Relaxed crystal structures

KPd2Pb (Pmmn), relaxed in r2SCAN:
{"group": "Pmmn", "origin": 2, "cell": {"a": 4.603, "b": 7.33, "c": 6.405}, "sites": [["K", "2a", 0.25, 0.25, 0.1323], ["Pd", "4e", 0.25, 0.0578, 0.602], ["Pb", "2b", 0.25, 0.75, 0.3439]]}

KPd2Pb (P63/mmc), relaxed in r2SCAN:
{"group": "P6_3/mmc", "cell": {"a": 4.686, "c": 11.746}, "sites": [["Pd", "4f", "1/3", "2/3", 0.5298], ["K", "2c", "1/3", "2/3", 0.25], ["Pb", "2a", 0, 0, 0]]}
